Relaxed point defects in CuCNS (P63mc)

Each is one defect in a periodic cell, named by the atoms that it adds and removes. Nearby atoms may have rearranged, and its site needn't be the most stable one. Unless it was free, the lattice is the bulk crystal's, which may come from another functional.

N in place of one C atom (C13Cu14N15S14, charge +1), loosely relaxed in r2SCAN:
56
Lattice="1.8945 9.8439 0 -7.5778 6.5626 0 -1.8945 3.2813 10.9145" pbc="T T T"
Cu 0.01 2.199 0.033
Cu -5.678 5.454 0.006
Cu -1.892 5.46 0
Cu -0.012 8.733 0
Cu -5.67 12.039 0.001
N -5.684 5.485 1.89
N -1.89 5.452 1.887
N -3.813 8.74 1.883
N -7.551 8.757 1.89
N 0.012 8.761 1.889
N -5.693 12.029 1.888
N -1.875 12.052 1.887
N -7.566 8.743 3.045
C -5.685 5.477 3.06
C -1.892 5.458 3.057
C -3.806 8.738 3.053
C 0.001 8.757 3.059
C -5.697 12.022 3.058
C -1.882 12.044 3.057
S -7.582 8.741 4.644
S -1.904 5.465 4.713
S -3.798 8.745 4.709
S -0.001 8.75 4.716
S -5.69 12.005 4.716
S -1.888 12.033 4.714
S -3.794 15.314 4.718
Cu -3.794 4.372 5.477
Cu -5.695 7.664 5.458
Cu -1.899 7.661 5.459
Cu -7.589 10.928 5.456
Cu -3.776 10.928 5.464
Cu 0.013 10.94 5.458
Cu -5.674 14.204 5.459
N -1.9 7.627 7.348
N -5.764 7.702 7.333
N -7.614 10.874 7.34
N -3.785 10.939 7.348
N 0.061 10.98 7.337
N -5.687 14.214 7.346
N -3.766 4.399 7.363
C -1.893 7.62 8.518
C -5.733 7.687 8.503
C -7.614 10.906 8.509
C -3.784 10.939 8.518
C 0.039 10.963 8.507
C -5.681 14.218 8.516
C -1.86 14.246 8.533
S -5.685 7.67 10.155
S -1.882 7.657 10.174
S -7.57 10.923 10.163
S -3.797 10.936 10.173
S -5.674 14.22 10.172
S -1.892 14.222 10.189
S -7.567 17.51 10.16
Cu -5.686 12.045 10.91
Cu -3.806 15.339 10.912

S in place of one N atom (C14Cu14N13S15, charge +1), loosely relaxed in r2SCAN:
56
Lattice="1.8945 9.8439 0 -7.5778 6.5626 0 -1.8945 3.2813 10.9145" pbc="T T T"
Cu -5.667 5.44 0.011
Cu -1.926 12.026 0.002
N -5.681 5.481 1.893
N -1.887 5.456 1.879
N -3.779 8.727 1.876
N 0.004 8.763 1.878
S -7.229 9.285 1.893
N -1.887 12.01 1.885
N -5.645 12.103 1.881
C -1.901 5.453 3.049
C -3.797 8.728 3.046
C -0.001 8.751 3.048
C -5.688 5.474 3.063
C -1.898 12.011 3.055
C -5.666 12.08 3.051
C -7.499 8.885 3.356
S -1.913 5.446 4.706
S -3.805 8.748 4.703
S 0 8.701 4.704
S -5.698 12.011 4.707
S -1.926 12.028 4.712
S -3.806 15.292 4.72
S -7.647 8.63 4.909
Cu -1.914 7.651 5.429
Cu -3.794 4.36 5.459
Cu -5.609 7.596 5.497
Cu -0.165 10.823 5.494
Cu -7.592 10.948 5.464
Cu -3.809 10.929 5.456
Cu -5.674 14.193 5.463
N -1.898 7.683 7.303
N -7.596 10.913 7.339
N -3.807 10.923 7.339
N -5.7 14.211 7.347
N -1.908 14.213 7.343
N -5.692 7.65 7.372
N -0.043 10.923 7.37
C -5.692 7.645 8.542
C -1.885 7.693 8.472
C -7.565 10.9 8.508
C -3.796 10.92 8.509
C -0.013 10.933 8.539
C -5.694 14.21 8.517
C -1.909 14.207 8.513
S -1.882 7.703 10.123
S -5.676 7.638 10.195
S -7.528 10.899 10.162
S -3.79 10.92 10.165
S -5.692 14.209 10.173
S -1.938 14.191 10.172
S -7.57 17.518 10.191
Cu -1.913 5.434 10.633
Cu -3.787 8.736 10.911
Cu -5.66 12.038 10.909
Cu -1.918 12.005 10.91
Cu -7.569 15.333 10.912

Cu in place of one N atom (C14Cu15N13S14, charge +2), loosely relaxed in r2SCAN:
56
Lattice="1.8945 9.8439 0 -7.5778 6.5626 0 -1.8945 3.2813 10.9145" pbc="T T T"
Cu -1.906 5.509 0.001
Cu 0.097 8.859 0.017
Cu -5.703 12.021 0.004
Cu -1.988 12.143 0.022
Cu -5.802 5.566 0.053
Cu -3.709 8.816 0.057
Cu -7.578 6.991 1.667
N -1.889 5.467 1.885
N -3.834 8.738 1.932
N 0.285 8.954 1.931
N -5.702 12.023 1.892
N -1.901 12.074 1.901
N -5.954 5.644 1.957
C -7.554 8.317 2.908
C -5.817 5.519 3.128
C -1.885 5.454 3.055
C -3.839 8.735 3.102
C 0.109 8.798 3.094
C -5.691 11.985 3.061
C -1.887 12.04 3.07
S -7.586 8.627 4.449
S -1.893 5.43 4.715
S -0.004 8.69 4.723
S -5.681 11.922 4.723
S -1.88 12.02 4.73
S -3.821 8.751 4.762
S -3.841 15.275 4.763
Cu -7.598 10.936 5.444
Cu -0.026 10.892 5.448
Cu -3.783 4.357 5.457
Cu -5.666 7.636 5.523
Cu -1.942 7.622 5.463
Cu -3.756 10.941 5.539
Cu -5.701 14.086 5.485
N -1.875 7.682 7.349
N -7.584 10.716 7.317
N 0.097 10.994 7.325
N -1.942 14.255 7.338
N -5.837 7.736 7.395
N -3.725 10.976 7.423
N -5.722 14.176 7.364
C -1.887 7.675 8.519
C -7.548 10.825 8.481
C 0.053 10.973 8.493
C -5.704 14.212 8.533
C -1.951 14.267 8.507
C -5.809 7.747 8.566
C -3.712 10.999 8.593
S -7.467 10.984 10.134
S -7.577 17.484 10.146
S -1.916 7.68 10.18
S -5.736 7.757 10.221
S -5.692 14.25 10.189
S -1.992 14.308 10.168
S -3.724 10.995 10.253
Cu -1.874 5.4 10.487

Cu in place of one N atom (C14Cu15N13S14, charge -2), loosely relaxed in r2SCAN:
56
Lattice="1.8945 9.8439 0 -7.5778 6.5626 0 -1.8945 3.2813 10.9145" pbc="T T T"
Cu -1.952 5.407 0.048
Cu -5.714 11.983 0.025
Cu 0.004 8.781 0.061
Cu 0.047 2.658 1.076
N -5.604 5.325 1.868
N -1.99 5.477 1.934
N -0.267 8.357 1.903
N -3.743 8.759 1.884
N -2.013 12.019 1.876
N -5.66 12.053 1.914
Cu 1.09 10.405 1.96
C -7.212 8.306 2.705
C 0.19 9.014 2.848
C -5.662 5.482 3.029
C -1.97 12.049 3.047
C -1.954 5.515 3.104
C -3.748 8.782 3.056
C -5.658 12.093 3.085
S -7.519 8.835 4.359
S -0.003 8.866 4.644
S -3.77 8.795 4.709
S -5.684 12.137 4.731
S -1.875 12.074 4.691
S -3.774 15.426 4.678
S -1.895 5.55 4.752
Cu -3.817 4.427 5.426
Cu -5.829 7.85 5.445
Cu -7.578 10.844 5.363
Cu 0.357 10.941 5.446
Cu -3.787 10.995 5.442
Cu -5.72 14.422 5.445
Cu -1.8 7.781 5.539
N -5.633 7.678 7.312
N -7.551 10.883 7.27
N -3.808 10.944 7.333
N 0.105 11.05 7.314
N -1.992 14.17 7.307
N -5.675 14.281 7.333
N -1.856 7.612 7.445
C -7.522 10.849 8.444
C -5.645 7.629 8.484
C -3.82 10.896 8.504
C 0.053 10.965 8.484
C -2.024 14.119 8.481
C -5.701 14.221 8.504
C -1.867 7.563 8.623
S -5.691 7.575 10.137
S -7.577 10.851 10.098
S -1.911 14.169 10.136
S -7.594 17.453 10.139
S -3.792 10.871 10.154
S -5.72 14.158 10.157
S -1.935 7.574 10.295
Cu -7.589 8.691 10.905
Cu -5.726 11.941 10.911
Cu -3.786 15.224 10.909

Cu in place of one N atom (C14Cu15N13S14, charge +1, atomic moments summing to 0.7 μB), loosely relaxed in r2SCAN:
56
Lattice="1.8945 9.8439 0 -7.5778 6.5626 0 -1.8945 3.2813 10.9145" pbc="T T T"
Cu -1.957 5.517 0.017
Cu -3.816 8.745 0.028
Cu 0.075 8.806 0.028
Cu -5.667 12.053 0.024
Cu -1.932 12.144 0.009
Cu -0.072 2.327 0.534
Cu -5.649 16.566 1.776
N -5.862 5.512 1.914
N -1.993 5.515 1.91
N -3.839 8.727 1.922
N -5.651 12.093 1.916
N -1.896 12.141 1.901
N 0.264 8.805 1.956
C -7.567 8.504 2.401
C -1.963 5.491 3.08
C -3.835 8.721 3.094
C 0.091 8.719 3.13
C -5.661 12.035 3.085
C -1.878 12.092 3.072
C -3.86 15.272 3.095
S -7.568 8.749 4.041
S -1.889 5.443 4.735
S -5.689 11.956 4.743
S -1.837 12.007 4.728
S -3.795 15.263 4.734
S -3.853 8.728 4.755
S -0.039 8.718 4.761
Cu -5.911 7.749 5.35
Cu -7.602 10.701 5.339
Cu 0.224 11.051 5.349
Cu -3.751 4.33 5.544
Cu -3.744 10.938 5.523
Cu -5.692 14.144 5.505
Cu -1.998 7.598 5.588
N 0.172 11.016 7.246
N -5.892 7.728 7.261
N -7.624 10.752 7.264
N -3.764 4.423 7.43
N -3.722 10.968 7.412
N -5.698 14.206 7.387
N -1.918 7.582 7.485
C -5.822 7.742 8.431
C -7.606 10.86 8.432
C 0.09 10.98 8.414
C -3.721 10.994 8.583
C -5.684 14.223 8.557
C -1.858 14.299 8.601
C -1.914 7.573 8.657
S -5.724 7.74 10.092
S -7.598 10.998 10.091
S -7.579 17.484 10.068
S -3.751 11.002 10.242
S -5.668 14.234 10.212
S -1.917 7.672 10.319
S -1.891 14.316 10.259
Cu -7.654 8.823 10.907

Cu in place of one N atom (C14Cu15N13S14, charge -1, atomic moments summing to 0.6 μB), loosely relaxed in r2SCAN:
56
Lattice="1.8945 9.8439 0 -7.5778 6.5626 0 -1.8945 3.2813 10.9145" pbc="T T T"
Cu -1.99 5.424 0.029
Cu -3.858 8.665 0.009
Cu 0.004 8.723 0.014
Cu -5.69 11.997 0.033
Cu -1.936 11.999 0.001
Cu 0.073 2.697 0.908
N -5.648 5.431 1.878
N -1.996 5.475 1.919
N -0.109 8.422 1.902
N -3.782 8.724 1.899
N -1.938 12.05 1.89
N -5.627 12.083 1.918
Cu 1.083 10.241 1.967
C -7.643 8.496 2.604
C 0.182 8.932 2.985
C -5.645 5.459 3.051
C -1.938 5.506 3.089
C -3.753 8.75 3.071
C -5.623 12.095 3.09
C -1.899 12.057 3.062
S -7.538 8.814 4.293
S -1.846 5.515 4.739
S -3.761 8.774 4.725
S 0.014 8.834 4.701
S -1.819 12.048 4.711
S -5.644 12.102 4.74
S -3.742 15.369 4.7
Cu -5.85 7.793 5.378
Cu -7.535 10.8 5.357
Cu 0.324 10.991 5.449
Cu -3.755 4.398 5.458
Cu -1.827 7.727 5.539
Cu -3.736 10.982 5.45
Cu -5.678 14.341 5.453
N -5.745 7.707 7.27
N -7.539 10.847 7.261
N -3.769 10.944 7.341
N 0.115 11.037 7.322
N -1.903 14.211 7.35
N -5.671 14.257 7.347
N -1.855 7.603 7.448
C -5.72 7.657 8.441
C -7.533 10.858 8.436
C -3.799 10.91 8.512
C 0.052 10.969 8.491
C -5.693 14.215 8.518
C -1.947 14.165 8.522
C -1.883 7.542 8.621
S -5.725 7.608 10.101
S -7.613 10.902 10.09
S -7.585 17.458 10.145
S -3.816 10.889 10.165
S -5.718 14.159 10.172
S -1.957 14.168 10.173
S -1.933 7.637 10.291
Cu -7.612 8.753 10.911

Cu in place of one S atom (C14Cu15N14S13, charge +1), loosely relaxed in r2SCAN:
56
Lattice="1.8945 9.8439 0 -7.5778 6.5626 0 -1.8945 3.2813 10.9145" pbc="T T T"
Cu -0.59 2.56 0.892
N -5.62 5.447 1.785
N -3.787 8.685 1.827
N -5.609 12.13 1.791
N -2.059 5.474 1.87
N 0.065 8.658 1.88
N -1.939 12.184 1.879
N -0.328 2.441 2.776
C -5.625 5.424 2.955
C -2.014 5.492 3.04
C -3.755 8.698 2.997
C 0.005 8.673 3.048
C -5.634 12.066 2.958
C -1.926 12.147 3.049
C -7.766 8.929 3.948
S -5.673 11.973 4.615
S -3.821 15.238 4.619
S -1.95 5.481 4.695
S -0.001 8.67 4.709
S -3.726 8.783 4.659
S -1.904 12.122 4.709
Cu -7.616 11.049 5.261
Cu -5.308 7.429 5.414
Cu -0.258 10.773 5.386
Cu -3.757 10.972 5.443
Cu -5.69 14.133 5.448
Cu -3.813 4.464 5.635
Cu -1.915 7.619 5.603
Cu -7.514 8.639 5.835
N -6.079 7.817 7.134
N -7.499 10.591 7.122
N 0.335 11.124 7.174
N -3.759 10.913 7.323
N -5.636 14.189 7.321
N -3.716 4.505 7.525
N -1.923 7.525 7.497
C -5.868 7.723 8.298
C -7.455 10.728 8.294
C 0.179 11.038 8.343
C -3.736 10.913 8.493
C -5.628 14.194 8.492
C -3.669 4.508 8.698
C -1.923 7.497 8.67
S -5.644 7.624 9.922
S -7.521 10.909 9.923
S -7.542 17.508 9.981
S -3.723 10.919 10.146
S -5.636 14.172 10.145
S -1.859 7.602 10.33
S -1.812 14.25 10.359
Cu -7.52 8.76 10.815
Cu -7.489 15.348 10.816
Cu -3.819 8.716 10.902
Cu -5.677 11.947 10.851
Cu -1.842 12.006 10.907
Cu -3.806 15.338 10.904

Cu in place of one S atom (C14Cu15N14S13, charge -1), loosely relaxed in r2SCAN:
56
Lattice="1.8945 9.8439 0 -7.5778 6.5626 0 -1.8945 3.2813 10.9145" pbc="T T T"
Cu -1.987 5.544 0.009
Cu -3.969 8.82 0.041
Cu -0.254 8.823 0.003
Cu -5.791 5.564 0.117
Cu -5.869 11.985 0.075
N -0.616 2.315 1.356
N -2.064 11.932 1.838
N -1.895 5.565 1.884
N -3.88 8.793 1.912
N -0.139 8.835 1.879
N -5.813 11.86 1.943
N -5.74 5.594 1.998
C -0.343 2.13 2.473
C -0.016 8.802 3.043
C -2.015 11.966 3.008
C -1.909 5.537 3.055
C -3.826 8.771 3.082
C -5.756 11.871 3.111
C -5.747 5.577 3.169
Cu -7.297 8.541 4.165
S -1.838 11.979 4.638
S -1.852 5.447 4.692
S -3.685 8.719 4.721
S 0.093 8.863 4.678
S -5.713 11.939 4.756
S -3.814 15.376 4.814
Cu -3.765 4.329 5.277
Cu -1.722 7.641 5.354
Cu -3.733 10.927 5.445
Cu -5.714 14.157 5.443
Cu -5.626 7.845 5.67
Cu -6.678 10.108 5.797
Cu -7.935 8.125 6.332
N -2.037 14.1 7.15
N -1.827 7.819 7.217
N -3.771 10.959 7.333
N -5.78 14.139 7.326
N -5.3 7.532 7.534
N -7.117 10.826 7.48
N -7.167 17.495 7.688
C -2.132 14.106 8.315
C -1.921 7.853 8.382
C -3.869 10.977 8.499
C -5.83 14.186 8.494
C -7.398 10.916 8.613
C -5.529 7.602 8.682
C -7.453 17.49 8.826
S -2.048 7.769 10.023
S -2.141 14.183 9.959
S -3.997 10.981 10.149
S -5.869 14.255 10.144
S -7.773 11 10.217
S -5.818 7.68 10.306
Cu -2.169 5.543 10.429
S -7.746 17.523 10.441
Cu -3.954 15.266 10.879

Cu in place of one S atom (C14Cu15N14S13, charge -3), loosely relaxed in r2SCAN:
56
Lattice="1.8945 9.8439 0 -7.5778 6.5626 0 -1.8945 3.2813 10.9145" pbc="T T T"
Cu -3.77 8.799 0.048
Cu -5.604 5.547 0.067
Cu -5.643 12.046 0.082
N 0.049 2.099 1.499
N -1.955 11.939 1.845
N -5.665 5.469 1.944
N -1.783 5.616 1.857
N -0.169 8.794 1.868
N -3.785 8.913 1.916
N -5.699 12.007 1.953
C -7.729 8.187 2.552
C -1.852 5.708 3.027
C -0.105 8.887 3.035
C -2.133 11.983 3.009
C -5.721 5.489 3.12
C -3.837 8.912 3.088
C -5.786 12.092 3.12
Cu -7.865 7.863 4.341
S -1.956 5.808 4.646
S -2.22 12.131 4.628
S -3.962 8.88 4.723
S -0.018 9.071 4.67
S -5.971 12.133 4.745
S -3.843 15.377 4.748
Cu -1.954 7.966 5.37
Cu -5.79 14.345 5.444
Cu -4.064 11.066 5.457
Cu -5.921 7.775 5.688
Cu -2.35 3.877 5.765
Cu -0.228 11.358 5.855
Cu -7.727 9.412 6.04
N -3.544 4.366 7.191
N -1.895 7.891 7.252
N -3.922 11.066 7.336
N -5.805 14.323 7.337
N -5.292 7.55 7.442
N -7.2 10.558 7.366
N -0.482 10.668 7.579
C -1.883 14.289 8.346
C -1.865 7.859 8.421
C -7.125 10.772 8.526
C -3.864 11.038 8.505
C -5.748 14.306 8.507
C -5.366 7.573 8.618
C -0.274 10.744 8.735
S -1.859 14.262 10.01
S -1.839 7.765 10.07
S -7.474 10.982 10.134
S -3.772 11.006 10.154
S -5.649 14.287 10.156
S -5.61 7.685 10.253
S -7.55 17.55 10.34
Cu -1.834 5.564 10.552
Cu -3.72 8.809 10.902
Cu -1.905 12.148 10.907
Cu -3.656 15.31 10.898

Cu in place of one S atom (C14Cu15N14S13, charge -2, atomic moments summing to 0.5 μB), relaxed in r2SCAN:
56
Lattice="1.8945 9.8439 0 -7.5778 6.5626 0 -1.8945 3.2813 10.9145" pbc="T T T"
Cu -3.765 8.807 0.007
Cu -5.583 5.554 0.081
Cu -0.015 8.866 0.058
Cu -5.635 12.07 0.08
N -7.468 8.67 1.47
N -1.791 5.603 1.862
N -3.817 8.886 1.884
N -0.188 8.854 1.922
N -1.885 11.942 1.852
N -5.692 12.024 1.948
N -5.625 5.494 1.969
C -7.612 8.178 2.52
C -1.853 5.657 3.033
C -2.023 11.993 3.018
C -5.714 5.53 3.14
C -3.889 8.898 3.054
C -0.141 8.924 3.091
C -5.769 12.099 3.116
Cu -7.846 7.919 4.297
S -2.162 12.114 4.64
S -1.924 5.724 4.661
S -3.987 8.892 4.698
S -0.08 9 4.735
S -5.948 12.132 4.744
S -3.889 15.418 4.773
Cu -2.029 7.903 5.365
Cu -5.794 14.325 5.448
Cu -4.048 11.08 5.456
Cu -2.463 3.746 5.613
Cu -5.864 7.791 5.633
Cu -0.152 11.184 5.803
Cu -7.747 9.415 6.017
N -3.41 4.195 7.225
N -1.956 7.888 7.247
N -3.904 11.077 7.335
N -5.817 14.323 7.341
N -7.275 10.593 7.352
N -5.416 7.618 7.456
N -0.478 10.754 7.608
C -1.898 7.874 8.415
C -1.743 14.146 8.372
C -7.272 10.794 8.512
C -3.841 11.05 8.504
C -5.747 14.313 8.511
C -5.485 7.643 8.628
C -0.26 10.851 8.757
S -1.846 14.262 10.024
S -1.833 7.802 10.065
S -7.488 10.994 10.133
S -3.761 11.017 10.156
S -5.65 14.295 10.161
S -5.61 7.694 10.275
S -7.546 17.583 10.373
Cu -1.849 5.615 10.537
Cu -3.709 8.829 10.906
Cu -3.684 15.299 10.896

C in place of one N atom (C15Cu14N13S14, charge -1), loosely relaxed in r2SCAN:
56
Lattice="1.8945 9.8439 0 -7.5778 6.5626 0 -1.8945 3.2813 10.9145" pbc="T T T"
Cu 0.014 2.182 0.029
Cu -1.872 5.451 0.002
Cu -0.019 8.753 0.001
C -0.01 2.197 1.871
N -5.663 5.452 1.88
N -1.888 5.502 1.885
N -0.021 8.742 1.884
N -3.758 8.768 1.876
N -5.661 12.043 1.874
N -1.913 12.003 1.877
C -3.787 8.763 3.046
C -5.672 12.035 3.044
C -1.902 12.004 3.048
C -5.676 5.465 3.05
C -1.892 5.48 3.056
C -7.591 8.741 3.1
C -0.005 8.751 3.054
S -1.892 5.465 4.709
S -3.813 8.738 4.698
S -0.009 8.764 4.707
S -5.705 12.033 4.697
S -1.895 12.001 4.701
S -3.775 15.339 4.703
S -7.579 8.75 4.772
Cu -3.792 4.353 5.45
Cu -3.815 10.929 5.449
Cu -5.668 14.24 5.449
Cu -5.736 7.702 5.512
Cu -1.908 7.665 5.452
Cu -7.576 10.892 5.461
Cu 0.048 10.971 5.51
N -1.901 7.704 7.329
N -3.804 10.939 7.337
N -7.549 11.022 7.338
N -5.681 14.229 7.337
N -1.931 14.19 7.327
N -5.597 7.606 7.381
N -0.092 10.892 7.381
C -1.893 7.717 8.5
C -3.797 10.939 8.508
C -7.53 10.973 8.509
C -5.679 14.228 8.508
C -1.938 14.184 8.499
C -5.624 7.624 8.552
C -0.053 10.912 8.551
S -1.86 14.215 10.149
S -5.672 7.647 10.203
S -1.888 7.634 10.151
S -7.58 10.942 10.162
S -3.796 10.933 10.161
S -5.672 14.228 10.161
S -7.568 17.509 10.202
Cu -7.566 8.766 10.91
Cu -5.7 12.037 10.907
Cu -7.595 15.304 10.903
Cu -3.746 15.286 10.908

C in place of one S atom (C15Cu14N14S13, charge -2), relaxed in r2SCAN:
56
Lattice="1.8945 9.8439 0 -7.5778 6.5626 0 -1.8945 3.2813 10.9145" pbc="T T T"
Cu -5.674 5.463 0.002
Cu -1.881 5.457 0.012
Cu -0.011 8.733 0.001
Cu -3.799 8.755 -0.001
Cu -5.687 12.031 0
Cu -1.862 12.025 0.004
Cu -0.015 2.188 0.071
N -5.66 5.408 1.885
N -1.913 5.511 1.898
N -0.014 8.682 1.882
N -7.537 8.805 1.916
N -3.724 8.778 1.881
N -1.929 12.031 1.887
N -5.634 12.073 1.883
C -5.659 5.398 3.059
C -1.93 5.508 3.071
C -0.009 8.673 3.056
C -7.576 8.778 3.11
C -3.724 8.781 3.054
C -1.943 12.033 3.06
C -5.643 12.067 3.056
C -7.6 8.757 4.448
S -1.891 5.464 4.713
S 0.004 8.741 4.694
S -3.798 8.753 4.691
S -5.715 12.036 4.696
S -1.9 12.001 4.7
S -3.771 15.306 4.697
Cu -3.786 4.352 5.447
Cu -1.905 7.663 5.445
Cu -3.826 10.958 5.442
Cu -5.667 14.222 5.444
Cu -6.306 8.027 5.623
Cu -7.672 10.269 5.61
Cu 0.56 11.262 5.598
N -5.712 7.693 7.328
N -1.903 7.689 7.335
N -7.622 10.903 7.345
N -3.81 10.932 7.328
N 0.014 10.921 7.325
N -5.684 14.226 7.33
N -1.902 14.194 7.339
C -5.665 7.661 8.501
C -1.894 7.694 8.508
C -7.586 10.935 8.518
C -3.802 10.929 8.5
C -0.013 10.915 8.499
C -5.679 14.226 8.502
C -1.903 14.195 8.511
S -5.657 7.645 10.156
S -1.883 7.648 10.163
S -7.584 10.948 10.175
S -3.791 10.928 10.154
S -5.671 14.227 10.157
S -1.872 14.211 10.167
S -7.581 17.494 10.154

C in place of one S atom (C15Cu14N14S13, charge -1, atomic moments summing to 0.8 μB), loosely relaxed in r2SCAN:
56
Lattice="1.8945 9.8439 0 -7.5778 6.5626 0 -1.8945 3.2813 10.9145" pbc="T T T"
Cu -0.029 2.169 0.006
Cu -5.678 5.461 0.009
Cu -1.889 5.452 0.002
Cu -3.808 8.742 0.016
Cu -0.02 8.745 0.03
Cu -1.904 12.054 0
Cu -5.693 12.044 0.07
N -5.68 5.43 1.897
N -1.932 5.498 1.89
N -3.816 8.747 1.906
N -7.534 8.752 1.859
N 0.013 8.771 1.918
N -5.716 12.004 1.949
N -1.915 12.058 1.888
C -7.518 8.752 3.049
C -5.706 5.405 3.069
C -1.945 5.517 3.062
C -3.828 8.753 3.078
C 0.018 8.79 3.09
C -5.749 11.969 3.119
C -1.928 12.049 3.061
C -7.47 8.748 4.389
S -1.915 5.506 4.709
S -3.865 8.747 4.727
S 0.017 8.854 4.737
S -1.895 12.012 4.707
S -3.834 15.251 4.716
S -5.801 11.936 4.769
Cu -3.784 4.361 5.447
Cu -1.907 7.721 5.445
Cu -6.083 7.892 5.432
Cu -7.541 10.302 5.51
Cu -3.812 10.979 5.452
Cu -5.752 14.147 5.455
Cu 0.742 11.32 5.614
N -5.712 7.649 7.281
N -1.889 7.725 7.339
N -7.607 10.864 7.312
N -3.796 10.961 7.347
N -1.902 14.214 7.336
N 0.142 10.994 7.353
N -5.733 14.169 7.352
C -5.689 7.648 8.454
C -1.888 7.708 8.51
C -7.582 10.902 8.484
C -3.795 10.959 8.518
C 0.056 10.95 8.521
C -5.716 14.197 8.522
C -1.905 14.209 8.507
S -5.674 7.66 10.113
S -7.579 10.935 10.139
S -1.888 7.653 10.167
S -3.798 10.937 10.175
S -5.692 14.222 10.179
S -1.903 14.219 10.165
S -7.59 17.487 10.177
